Relaxed structures: amorphous In38Sn24Al21Zr17 oxide

A learned potential made each cell by melting and quenching, and DFT then relaxed it at 0 K.

A cell of the glass, with its volume free (Al8In14O63Sn9Zr6), relaxed in r2SCAN+rVV10:
100
Lattice="10.8341 0 0 0 10.8341 0 0 0 10.8341" pbc="T T T"
In 2.313 8.792 0.031
O 7.317 0.512 0.159
O 3.882 4.529 0.237
Al 9.457 6.448 0.44
Sn 5.272 10.64 0.42
In 5.667 3.19 0.705
O 9.461 1.779 1.022
O 0.983 9.902 1.147
Sn 2.541 3.347 1.199
O 7.912 6.189 1.291
In 10.447 3.474 1.383
Sn 4.471 6.347 1.46
O 2.758 7.417 1.51
O 10.711 7.021 1.583
O 3.599 10.559 1.587
O 8.288 9.068 1.668
O 1.416 1.848 1.831
O 7.351 2.943 1.943
Al 1.961 0.211 2.077
Al 7.337 7.666 2.139
O 5.727 4.927 2.191
In 10.27 9.052 2.219
O 6.036 0.299 2.275
Zr 7.964 1.009 2.264
O 4.114 2.705 2.283
O 1.209 4.438 2.365
O 5.589 7.738 2.476
Sn 7.684 4.797 2.883
O 3.356 5.426 2.948
Zr 1.485 6.569 2.916
O 9.742 0.085 3.046
O 9.567 4.285 3.168
In 4.452 0.396 3.665
O 7.88 6.867 3.679
O 0.509 8.286 3.803
O 2.331 10.717 3.804
Zr 4.551 4 3.935
O 7.73 1.325 4.427
O 6.596 3.954 4.371
O 2.945 7.611 4.414
In 0.533 3.796 4.482
In 5.012 7.884 4.56
O 4.892 2.129 4.804
O 0.903 5.826 4.817
O 5.547 9.892 4.851
Sn 9.55 0.302 4.988
O 10.306 2.175 5.044
Sn 1.742 9.196 5.08
Al 8.118 7.679 5.204
O 8.4 9.417 5.183
O 2.619 3.663 5.283
O 4.745 5.642 5.279
Al 6.58 2.343 5.394
O 0.362 10.379 5.932
O 6.525 7.644 5.976
In 2.872 6.121 6.117
O 9.166 6.933 6.333
O 3.229 9.547 6.257
Al 10.752 6.185 6.383
Zr 6.826 10.058 6.505
O 10.574 4.418 6.578
In 9.176 2.882 6.699
O 7.156 3.511 6.738
O 1.296 7.463 6.66
O 6.364 1.139 6.835
O 9.015 0.686 6.936
In 6.113 5.401 6.936
Sn 2.637 2.895 7.165
O 0.948 1.936 7.738
O 4.387 6.736 7.731
O 3.728 1.341 7.782
O 4.449 3.921 7.82
O 5.321 9.577 7.813
O 2.025 4.78 7.859
Sn 10.747 10.83 7.934
Sn 3.441 10.244 8.046
O 10.205 8.822 8.059
Al 8.895 7.477 8.197
O 7.67 8.95 8.176
O 10.533 6.335 8.306
O 7.253 6.45 8.368
Al 0.841 7.893 8.35
In 5.592 2.266 8.45
O 9.502 3.135 8.706
O 1.569 9.745 8.664
Zr 5.858 7.902 8.912
Zr 0.16 4.384 8.953
In 3.451 5.594 9.257
O 1.948 7.202 9.549
O 9.673 0.248 9.592
O 6.844 3.254 9.791
O 3.931 9.654 9.918
In 8.507 1.987 10.039
O 9.075 7.637 10.065
In 8.345 9.587 10.247
O 4.776 1.581 10.412
O 1.36 3.591 10.421
O 4.858 6.776 10.388
O 6.316 8.958 10.649
O 9.944 4.881 10.711

A cell of the glass, with its volume free (Al8In14O63Sn9Zr6), relaxed in r2SCAN+rVV10:
100
Lattice="10.6231 0 0 0 10.6231 0 0 0 10.6231" pbc="T T T"
O 6.031 6.458 0.072
O 8.813 4.932 0.213
O 6.028 3.132 0.317
O 2.798 4.17 0.339
O 0.803 5.998 0.33
Al 1.908 8.043 0.628
O 2.473 9.828 0.621
Zr 7.156 1.131 0.747
O 0.083 0.594 0.922
Al 9.95 2.228 0.915
Sn 4.111 2.857 1.107
Al 1.199 4.355 1.146
In 6.942 4.862 1.082
Sn 9.708 6.71 1.143
O 5.571 8.987 1.069
O 0.077 8.559 1.367
O 5.069 0.951 1.528
In 4.478 7.054 1.688
O 7.881 7.343 1.75
Al 1.737 0.252 1.84
O 2.396 1.896 1.834
O 8.39 2.311 1.984
O 7.91 10.407 2.055
O 0.008 3.3 2.185
O 5.105 5.133 2.179
O 2.467 7.333 2.183
O 2.02 4.64 2.759
O 3.225 10.231 2.938
O 10.22 6.243 3.05
In 6.3 9.379 2.996
O 7.677 4.857 3.061
O 4.413 2.867 3.171
Al 4.315 1.018 3.321
O 0.798 0.257 3.414
In 9.463 10.248 3.449
O 5.053 7.828 3.591
In 1.87 2.759 3.688
Zr 8.983 3.262 3.727
Sn 1.779 6.307 3.774
In 8.333 6.633 4.029
Zr 5.594 4.44 4.065
O 7.973 8.792 4.118
O 5.705 0.336 4.167
O 6.933 2.96 4.344
O 1.357 8.157 4.524
Sn 2.2 9.961 4.637
O 3.09 1.36 4.747
O 8.978 1.365 4.706
O 3.592 5.7 4.768
O 0.286 3.202 4.9
O 6.512 6.176 5.123
In 6.927 1.302 5.498
O 0.702 5.993 5.498
O 9.981 9.503 5.499
O 8.741 4.502 5.582
Zr 4.918 7.735 5.615
Al 0.119 7.782 5.792
O 3.803 9.425 5.758
Al 8.245 8.925 5.903
O 9.005 7.282 6.01
O 5.431 4.108 6.188
O 6.501 8.751 6.389
Sn 10.611 4.399 6.493
O 1.523 10.613 6.515
In 10.141 0.785 6.673
In 3.459 4.782 6.727
In 3.526 0.814 6.82
Sn 7.201 5.105 6.803
O 8.134 10.606 6.816
O 5.578 1.229 7.128
O 3.915 6.881 7.183
O 2.909 2.752 7.259
O 0.925 8.002 7.308
O 10.194 2.711 7.605
O 1.547 4.931 7.882
O 9.547 5.315 8.059
O 6.6 6.419 8.094
Al 1.502 9.489 8.116
In 6.586 10.141 8.081
O 7.383 3.551 8.164
O 3.173 10.092 8.537
O 0.043 10.484 8.594
In 5.476 2.744 8.746
O 4.391 4.578 8.776
In 0.438 6.605 8.804
Zr 4.769 6.578 8.986
In 2.189 3.225 9.148
Sn 9.159 3.658 9.188
O 5.619 8.71 9.212
O 5.96 0.752 9.665
O 1.103 8.44 9.674
O 3.691 1.831 9.919
O 9.125 7.662 9.95
O 8.028 9.984 10.123
O 8.702 1.986 10.189
O 0.358 3.3 10.318
Sn 10.068 9.657 10.318
Zr 4.234 10.199 10.306
O 3.468 7.465 10.406
Sn 7.151 8.149 10.585

A cell of the glass, with its volume free (Al8In14O65Sn9Zr7), relaxed in r2SCAN+rVV10:
103
Lattice="10.9107 0 0 0 10.9107 0 0 0 10.9107" pbc="T T T"
O 3.045 9.309 0.193
Sn 9.725 10.624 0.163
In 10.631 3.587 0.34
O 3.323 6.427 0.299
O 1.682 2.857 0.477
In 7.843 2.396 0.614
O 0.437 5.563 0.62
O 6.977 4.337 0.847
Sn 4.57 8.079 0.766
O 6.285 7.003 1.005
O 6.05 9.633 0.97
O 7.903 0.333 1.071
In 2.415 4.796 1.158
O 0.428 0.084 1.342
In 2.459 0.99 1.646
O 0.97 8.02 1.739
O 9.394 9.242 1.718
O 9.45 2.84 1.871
O 6.203 2.046 2.079
In 7.7 8.109 2.063
O 4.064 4.093 2.263
Zr 6.363 0.104 2.63
Sn 5.965 3.929 2.642
In 10.87 6.322 2.625
O 8.737 6.397 2.562
O 4.33 0.064 2.73
O 4.263 8.067 2.725
Sn 0.192 9.524 2.832
O 1.57 5.131 3.037
O 2.147 2.142 3.338
O 6.127 5.774 3.496
O 1.821 10.526 3.481
O 6.936 9.146 3.723
In 9.06 2.198 3.84
O 7.521 3.604 3.942
Al 4.922 7.049 3.913
In 2.962 4.063 4.046
O 7.545 0.766 4.149
O 0.046 7.986 4.12
Zr 8.154 5.505 4.348
O 10.427 0.115 4.424
Al 1.042 1.239 4.407
O 10.058 5.014 4.399
Sn 3.546 10.523 4.526
O 3.671 6.121 4.83
O 10.819 2.556 4.857
O 4.809 3.699 5.128
O 4.612 1.13 5.244
O 8.623 7.233 5.324
O 5.824 7.335 5.449
Al 0.256 4.214 5.569
O 2.182 0.797 5.748
Sn 7.314 8.679 5.723
O 3.758 9.024 5.763
O 1.999 3.699 5.895
In 6.559 1.156 6.031
Sn 10.423 7.738 6.04
Al 9.702 0.163 6.098
Sn 5.203 5.41 6.175
O 0.81 6.085 6.21
In 2.505 7.373 6.155
O 7.215 5.163 6.415
O 8.553 1.459 6.457
O 9.139 9.438 6.47
Zr 3.549 2.434 6.573
O 1.045 8.851 6.642
O 6.185 10.062 6.58
O 10.141 4.128 7.053
O 4.159 6.813 7.408
O 10.705 0.643 7.485
In 1.623 10.719 7.523
O 5.355 1.906 7.561
O 4.388 4.276 7.676
O 7.135 7.969 7.812
O 9.757 6.899 7.859
Zr 5.043 8.773 7.888
In 9.601 2.348 8.166
Zr 8.2 5.24 8.239
O 2.565 1.831 8.268
In 0.479 5.387 8.391
O 3.176 9.78 8.384
O 7.727 3.292 8.478
O 1.887 6.909 8.9
Sn 8.793 8.309 8.978
Zr 5.777 3.104 9.081
O 2.051 4.344 9.23
Zr 3.716 5.746 9.214
O 6.288 5.24 9.272
O 5.376 10.192 9.412
O 9.82 4.348 9.483
O 4.822 7.632 9.637
O 8.159 10.013 9.773
Al 2.697 2.703 9.856
O 10.544 9.046 9.892
Al 3.697 10.461 9.921
O 8.316 6.628 10.018
O 6.456 1.545 10.197
O 9.697 1.635 10.232
O 4.18 3.732 10.216
Al 6.679 10.692 10.507
O 3.293 1.076 10.644
In 1.386 7.864 10.675
Al 6.943 5.844 10.827

A cell of the glass, with its volume free (Al7In15O63Sn9Zr6), relaxed in r2SCAN+rVV10:
100
Lattice="10.9327 0 0 0 10.9327 0 0 0 10.9327" pbc="T T T"
O 0.18 2.93 0.037
O 0.601 5.617 0.121
O 8.201 2.811 0.357
O 2.972 4.376 0.443
O 5.759 5.409 0.523
O 9.851 0.932 0.734
Al 0.634 1.488 0.973
In 9.675 4.174 1.086
O 7.547 0.123 1.201
O 7.13 7.746 1.244
In 1.655 7.02 1.398
In 4.093 1.212 1.515
O 5.701 2.483 1.508
O 4.349 10.077 1.45
O 2.207 2.118 1.622
In 6.288 9.499 1.695
O 9.945 9.449 1.766
Al 2.219 3.943 2.045
O 7.929 4.768 2.404
In 6.192 6.307 2.419
Sn 9.169 0.343 2.531
O 0.408 4.047 2.505
O 1.919 8.828 2.577
O 0.319 0.858 2.755
O 2.465 5.586 2.912
O 0.013 6.889 2.919
Al 3.542 9.413 3.012
Sn 6.779 3.225 3.093
O 4.663 7.951 3.08
O 5.252 4.656 3.213
O 8.499 2.035 3.448
Sn 0.04 8.838 3.405
O 3.414 0.325 3.485
O 2.935 3.218 3.633
O 6.552 9.932 3.702
Zr 1.789 1.582 3.934
Zr 0.562 5.293 4.188
O 9.449 10.157 4.167
O 6.774 7.065 4.254
O 5.743 2.07 4.438
Sn 3.86 4.781 4.597
Al 5.145 7.892 4.85
In 5.28 0.151 5.021
O 0.382 2.805 5.031
O 7.229 4.032 5.035
O 3.947 9.367 5.032
O 9.703 4.844 5.095
Sn 7.879 9.324 5.106
Sn 8.058 5.922 5.247
O 9.147 7.719 5.186
O 0.758 9.409 5.21
In 9.103 2.786 5.379
O 2.125 4.797 5.593
O 4.426 6.467 5.63
O 0.633 6.841 5.61
O 7.365 0.176 5.889
O 2.064 0.974 5.944
Al 6.057 2.741 6.092
O 6.215 8.636 6.145
O 4.773 3.939 6.247
In 2.444 9.841 6.497
Zr 10.634 8.445 6.722
O 5.084 1.287 6.905
O 9.993 1.502 6.984
Sn 0.893 2.353 6.957
O 7.578 2.518 7.005
O 7.353 6.263 7.093
O 8.784 9.376 7.121
Sn 1.652 5.983 7.154
In 5.341 5.567 7.405
O 2.654 7.811 7.405
Zr 8.231 0.673 7.669
O 0.589 4.22 7.762
Zr 7.085 8.283 8.002
O 0.762 9.689 7.993
O 0.071 6.939 8.076
O 2.877 5.368 8.644
O 6.426 10.059 8.576
O 3.303 10.413 8.581
O 1.881 2.105 8.671
Sn 5.144 0.596 8.76
O 5.631 7.095 9.013
O 5.329 4.338 9.135
In 2.206 8.535 9.293
O 9.019 0.109 9.484
O 6.825 1.509 9.515
O 8.5 7.972 9.469
Al 2.434 0.739 9.57
In 1.398 4.009 9.761
In 10.201 6.742 9.932
O 4.001 1.315 10.257
Zr 4.07 5.653 10.297
O 8.793 5.343 10.482
In 7.202 6.612 10.474
In 6.374 3.386 10.615
O 0.584 8.289 10.627
In 10.397 9.998 10.627
O 1.316 0.209 10.782
Al 8.229 1.118 10.77
O 3.181 7.404 10.819

A cell of the glass, with its volume free (Al8In14O63Sn9Zr6), relaxed in r2SCAN+rVV10:
100
Lattice="10.8092 0 0 0 10.8092 0 0 0 10.8092" pbc="T T T"
O 10.62 7.202 0.101
O 7.314 8.023 0.087
O 1.344 1.274 0.316
Al 3.815 3.324 0.329
Zr 1.083 5.541 0.271
In 3.091 0.025 0.61
O 4.855 9.762 0.848
O 4.959 4.619 0.857
O 7.996 5.867 0.978
In 6.583 1.461 1.181
O 4.059 1.821 1.318
O 2.433 4.075 1.297
In 0.735 8.638 1.287
Sn 10.363 0.988 1.427
Sn 3.846 6.104 1.479
O 2.082 7.037 1.674
O 5.213 7.466 1.702
O 7.175 3.346 1.91
In 9.248 4.31 1.854
Al 6.972 7.129 1.931
O 8.484 0.789 2.081
O 0.396 5.222 2.245
O 10.635 2.739 2.257
O 0.333 10.307 2.434
Al 5.244 9.259 2.525
Al 1.369 3.555 2.701
O 7.082 8.775 2.676
O 5.831 0.357 2.913
O 3.422 10.246 2.913
O 10.789 7.776 3.154
Sn 4.034 1.407 3.26
O 6.63 5.901 3.307
O 3.511 5.897 3.521
O 2.146 2.114 3.567
In 7.711 10.503 3.705
Zr 1.416 6.417 3.811
O 4.838 3.157 3.949
Zr 6.866 3.854 3.888
O 8.822 4.334 3.955
O 4.908 8.615 4.209
O 1.436 4.376 4.305
In 0.167 9.403 4.433
In 5.152 6.586 4.616
O 7.357 1.879 4.84
O 2.137 8.067 4.842
Zr 3.312 9.635 5.019
O 9.237 10.458 5.14
O 1.581 10.736 5.117
O 4.025 1.023 5.231
Al 1.464 1.652 5.204
O 10.576 2.104 5.246
In 10.363 4.213 5.317
O 5.878 4.658 5.705
O 0.249 6.102 5.7
O 6.906 9.834 5.763
Zr 3.998 3.428 5.898
Sn 8.902 1.587 6.191
In 5.817 0.742 6.282
O 7.538 7.481 6.443
O 10.573 8.59 6.359
O 2.141 2.719 6.479
O 5.019 7.047 6.736
Al 5.972 8.605 6.795
O 4.465 9.686 6.791
O 9.002 3.631 6.854
Zr 8.741 9.155 6.92
O 4.828 2.352 7.34
O 3.209 4.775 7.312
In 6.934 5.652 7.255
Sn 0.455 6.996 7.441
O 7.322 1.467 7.471
O 9.583 0.238 7.744
O 1.705 10.794 7.816
O 2.297 7.54 7.892
Al 1.907 3.628 8.108
O 6.912 9.235 8.27
O 0.731 5.157 8.481
Sn 3.91 6.326 8.458
O 9.618 7.794 8.463
In 3.037 9.447 8.527
O 0.487 2.55 8.594
In 9.679 3.856 8.872
O 5.63 5.341 8.868
Al 4.441 1.939 8.995
O 8.22 5.449 8.974
In 8.198 0.927 9.239
Sn 0.65 0.65 9.265
O 4.521 8.121 9.272
O 4.179 0.252 9.416
O 3.068 3.024 9.454
O 8.244 2.84 10.083
Sn 8.805 6.972 10.143
Sn 5.952 9.265 10.072
O 5.475 2.594 10.262
O 2.987 5.926 10.258
O 9.856 0.235 10.407
In 6.713 4.337 10.446
O 1.777 9.506 10.44
O 6.934 0.099 10.527
O 10.25 4.491 10.776

A cell of the glass, with its volume free (Al8In14O65Sn9Zr7), relaxed in r2SCAN+rVV10:
103
Lattice="10.8517 0 0 0 10.8517 0 0 0 10.8517" pbc="T T T"
O 8.863 1.158 0.11
In 4.857 7.588 0.078
Sn 4.634 10.791 0.126
Al 7.344 1.998 0.24
Sn 7.807 5.299 0.198
Al 10.527 2.124 0.516
O 4.514 3.842 0.561
O 8.969 6.95 0.604
In 1.256 9.81 0.563
Zr 2.617 4.546 0.658
In 8.272 9.94 0.826
O 1.454 2.72 0.852
O 3.497 9.335 1.162
O 6.216 10.067 1.295
O 9.272 4.395 1.361
In 10.731 6.09 1.606
O 4.19 1.222 1.732
O 6.504 5.115 1.683
O 7.054 2.431 1.903
Al 2.487 1.82 2.011
O 1.065 8.252 2.022
O 4.932 7.206 2.118
Zr 5.237 3.408 2.246
O 1.453 0.445 2.292
O 9.948 2.125 2.281
O 2.279 5.807 2.32
O 9.584 10.086 2.472
Zr 3.029 7.832 2.701
O 3.118 3.297 2.755
Sn 8.498 3.506 3.033
Al 6.159 6.26 3.127
In 4.966 10.684 3.184
Sn 10.663 0.726 3.491
O 10.403 6.47 3.556
In 10.447 8.525 3.583
O 5.088 4.929 3.715
O 7.754 5.428 3.77
O 3.737 9.265 3.989
O 6.787 10.53 4.083
In 2.907 4.853 4.169
O 9.878 3.847 4.441
O 6.06 7.605 4.435
O 7.054 2.841 4.466
O 4.377 1.339 4.605
O 2.9 6.923 4.666
O 8.715 8.19 4.75
Al 7.156 8.946 4.696
O 0.587 10.013 4.664
O 0.844 1.879 5.015
O 9.397 0.74 5.141
Zr 9.286 5.684 5.16
O 1.245 5.001 5.394
In 7.456 1.108 5.619
In 6.055 4.321 5.565
In 4.232 8.123 5.738
Al 0.446 3.47 5.836
O 3.993 4.079 5.853
O 10.236 7.197 6.243
Sn 0.26 0.325 6.317
O 7.501 5.588 6.343
O 7.533 9.608 6.339
Sn 4.01 0.941 6.451
Zr 1.309 6.733 6.61
Al 9.06 8.542 6.577
O 10.085 4.393 6.828
O 2.29 8.436 6.764
O 4.435 9.891 6.979
O 6.062 0.814 7.174
O 2.087 0.442 7.31
O 1.591 3.164 7.278
O 7.855 2.628 7.444
O 5.554 7.653 7.41
O 10.152 9.718 7.377
Sn 3.365 4.193 7.747
O 10.509 1.506 7.896
O 4.007 2.224 7.991
O 5.523 4.561 7.973
O 2.726 6.049 7.986
O 8.158 7.879 8.04
Zr 6.38 9.558 8.021
Sn 6.812 6.233 8.102
Sn 9.296 3.573 8.428
In 2.859 9.558 8.444
O 0.456 6.816 8.493
In 6.072 2.544 8.56
In 9.629 0.014 9.15
Zr 1.62 1.992 9.053
O 8.61 5.438 9.069
O 7.634 10.175 9.433
In 9.669 7.438 9.502
O 2.602 3.704 9.57
Al 1.879 6.686 9.593
O 4.904 9.265 9.602
O 2.979 0.412 9.891
O 10.58 3.122 9.852
O 1.893 8.481 9.88
O 7.506 3.443 10.101
O 6.478 6.582 10.07
O 5.913 1.358 10.29
O 0.464 0.707 10.403
O 3.361 6.273 10.541
O 9.988 9.267 10.536
O 0.926 5.683 10.783
